Relaxed crystal structures

Cu4AgBe3 (P4/mmm), relaxed in r2SCAN:
{"group": "P4/mmm", "cell": {"a": 2.702, "c": 11.807}, "sites": [["Ag", "1a", 0, 0, 0], ["Cu", "2h", 0.5, 0.5, 0.1661], ["Be", "2g", 0, 0, 0.2776], ["Cu", "2h", 0.5, 0.5, 0.3881], ["Be", "1b", 0, 0, 0.5]]}

Cu5AgBe4 (P4mm), relaxed in r2SCAN:
{"group": "P4mm", "cell": {"a": 2.692, "c": 14.571}, "sites": [["Ag", "1a", 0, 0, 0], ["Cu", "1b", 0.5, 0.5, 0.1356], ["Be", "1a", 0, 0, 0.2252], ["Cu", "1b", 0.5, 0.5, 0.3159], ["Be", "1a", 0, 0, 0.4029], ["Be", "1b", 0.5, 0.5, 0.4867], ["Cu", "1a", 0, 0, 0.5737], ["Be", "1b", 0.5, 0.5, 0.6652], ["Cu", "1a", 0, 0, 0.7543], ["Cu", "1b", 0.5, 0.5, 0.8657]]}

CoCu5AgBe3 (P4mm), relaxed in r2SCAN:
{"group": "P4mm", "cell": {"a": 2.65, "c": 15.208}, "sites": [["Ag", "1a", 0, 0, 0], ["Cu", "1b", 0.5, 0.5, 0.1311], ["Cu", "1a", 0, 0, 0.2405], ["Be", "1b", 0.5, 0.5, 0.327], ["Cu", "1a", 0, 0, 0.4173], ["Be", "1b", 0.5, 0.5, 0.5107], ["Co", "1a", 0, 0, 0.5874], ["Be", "1b", 0.5, 0.5, 0.6644], ["Cu", "1a", 0, 0, 0.7573], ["Cu", "1b", 0.5, 0.5, 0.8683]]}

MnCu5AgBe3 (P4mm), relaxed in r2SCAN:
{"group": "P4mm", "cell": {"a": 2.664, "c": 15.505}, "sites": [["Ag", "1a", 0, 0, 0], ["Cu", "1b", 0.5, 0.5, 0.1281], ["Cu", "1a", 0, 0, 0.2347], ["Be", "1b", 0.5, 0.5, 0.32], ["Cu", "1a", 0, 0, 0.4075], ["Be", "1b", 0.5, 0.5, 0.493], ["Mn", "1a", 0, 0, 0.5862], ["Be", "1b", 0.5, 0.5, 0.6787], ["Cu", "1a", 0, 0, 0.764], ["Cu", "1b", 0.5, 0.5, 0.8716]]}

VCu5AgBe3 (P4mm), relaxed in r2SCAN:
{"group": "P4mm", "cell": {"a": 2.639, "c": 16.074}, "sites": [["Ag", "1a", 0, 0, 0], ["Cu", "1b", 0.5, 0.5, 0.1249], ["Cu", "1a", 0, 0, 0.2293], ["Be", "1b", 0.5, 0.5, 0.3136], ["Cu", "1a", 0, 0, 0.3981], ["Be", "1b", 0.5, 0.5, 0.4792], ["V", "1a", 0, 0, 0.584], ["Be", "1b", 0.5, 0.5, 0.6879], ["Cu", "1a", 0, 0, 0.7693], ["Cu", "1b", 0.5, 0.5, 0.8746]]}

Cu5AgBe3B (P4mm), relaxed in r2SCAN:
{"group": "P4mm", "cell": {"a": 2.66, "c": 14.635}, "sites": [["Ag", "1a", 0, 0, 0], ["Cu", "1b", 0.5, 0.5, 0.1357], ["Cu", "1a", 0, 0, 0.249], ["Be", "1b", 0.5, 0.5, 0.3404], ["Cu", "1a", 0, 0, 0.4313], ["Be", "1b", 0.5, 0.5, 0.5187], ["B", "1a", 0, 0, 0.5923], ["Be", "1b", 0.5, 0.5, 0.6638], ["Cu", "1a", 0, 0, 0.7508], ["Cu", "1b", 0.5, 0.5, 0.8643]]}

TiCu5AgBe3 (P4mm), relaxed in r2SCAN:
{"group": "P4mm", "cell": {"a": 2.708, "c": 15.737}, "sites": [["Ag", "1a", 0, 0, 0], ["Cu", "1b", 0.5, 0.5, 0.1233], ["Cu", "1a", 0, 0, 0.2251], ["Be", "1b", 0.5, 0.5, 0.3076], ["Cu", "1a", 0, 0, 0.3915], ["Be", "1b", 0.5, 0.5, 0.4705], ["Ti", "1a", 0, 0, 0.5837], ["Be", "1b", 0.5, 0.5, 0.6967], ["Cu", "1a", 0, 0, 0.7742], ["Cu", "1b", 0.5, 0.5, 0.8766]]}

Cu5AgBe3Al (P4mm), relaxed in r2SCAN:
{"group": "P4mm", "cell": {"a": 2.751, "c": 14.795}, "sites": [["Ag", "1a", 0, 0, 0], ["Cu", "1b", 0.5, 0.5, 0.1293], ["Be", "1a", 0, 0, 0.2141], ["Cu", "1b", 0.5, 0.5, 0.3016], ["Al", "1a", 0, 0, 0.4129], ["Cu", "1b", 0.5, 0.5, 0.5245], ["Be", "1a", 0, 0, 0.612], ["Cu", "1b", 0.5, 0.5, 0.6979], ["Be", "1a", 0, 0, 0.7853], ["Cu", "1b", 0.5, 0.5, 0.8709]]}

Cu3AgBe2 (Imm2), relaxed in r2SCAN:
{"group": "Imm2", "cell": {"a": 4.572, "b": 4.747, "c": 6.256}, "sites": [["Ag", "2a", 0, 0, 0], ["Cu", "2b", 0, 0.5, 0.2332], ["Cu", "4d", 0, 0.249, 0.6157], ["Be", "4c", 0.2517, 0, 0.3698]]}

Cu5AgBe4 (P4/m), relaxed in r2SCAN:
{"group": "P4/m", "cell": {"a": 6.329, "c": 2.655}, "sites": [["Ag", "1a", 0, 0, 0], ["Cu", "1d", 0.5, 0.5, 0.5], ["Cu", "4k", 0.1146, 0.3416, 0.5], ["Be", "4j", 0.3812, 0.2036, 0]]}

ReCu5AgBe3 (P4mm), relaxed in r2SCAN:
{"group": "P4mm", "cell": {"a": 2.676, "c": 15.725}, "sites": [["Ag", "1a", 0, 0, 0], ["Cu", "1b", 0.5, 0.5, 0.1256], ["Cu", "1a", 0, 0, 0.23], ["Be", "1b", 0.5, 0.5, 0.315], ["Cu", "1a", 0, 0, 0.399], ["Be", "1b", 0.5, 0.5, 0.481], ["Re", "1a", 0, 0, 0.5845], ["Be", "1b", 0.5, 0.5, 0.6872], ["Cu", "1a", 0, 0, 0.7698], ["Cu", "1b", 0.5, 0.5, 0.8742]]}

OsCu5AgBe3 (P4mm), relaxed in LDA:
{"group": "P4mm", "cell": {"a": 2.708, "c": 14.615}, "sites": [["Ag", "1a", 0, 0, 0], ["Cu", "1b", 0.5, 0.5, 0.1259], ["Cu", "1a", 0, 0, 0.2306], ["Be", "1b", 0.5, 0.5, 0.3142], ["Cu", "1a", 0, 0, 0.4026], ["Be", "1b", 0.5, 0.5, 0.4926], ["Os", "1a", 0, 0, 0.5863], ["Be", "1b", 0.5, 0.5, 0.6809], ["Cu", "1a", 0, 0, 0.7695], ["Cu", "1b", 0.5, 0.5, 0.8743]]}

LiCu5AgBe3 (P4mm), relaxed in r2SCAN:
{"group": "P4mm", "cell": {"a": 2.689, "c": 15.461}, "sites": [["Ag", "1a", 0, 0, 0], ["Li", "1b", 0.5, 0.5, 0.1354], ["Cu", "1a", 0, 0, 0.2567], ["Be", "1b", 0.5, 0.5, 0.3398], ["Cu", "1a", 0, 0, 0.4261], ["Be", "1b", 0.5, 0.5, 0.5122], ["Cu", "1a", 0, 0, 0.5976], ["Be", "1b", 0.5, 0.5, 0.6829], ["Cu", "1a", 0, 0, 0.7682], ["Cu", "1b", 0.5, 0.5, 0.8731]]}
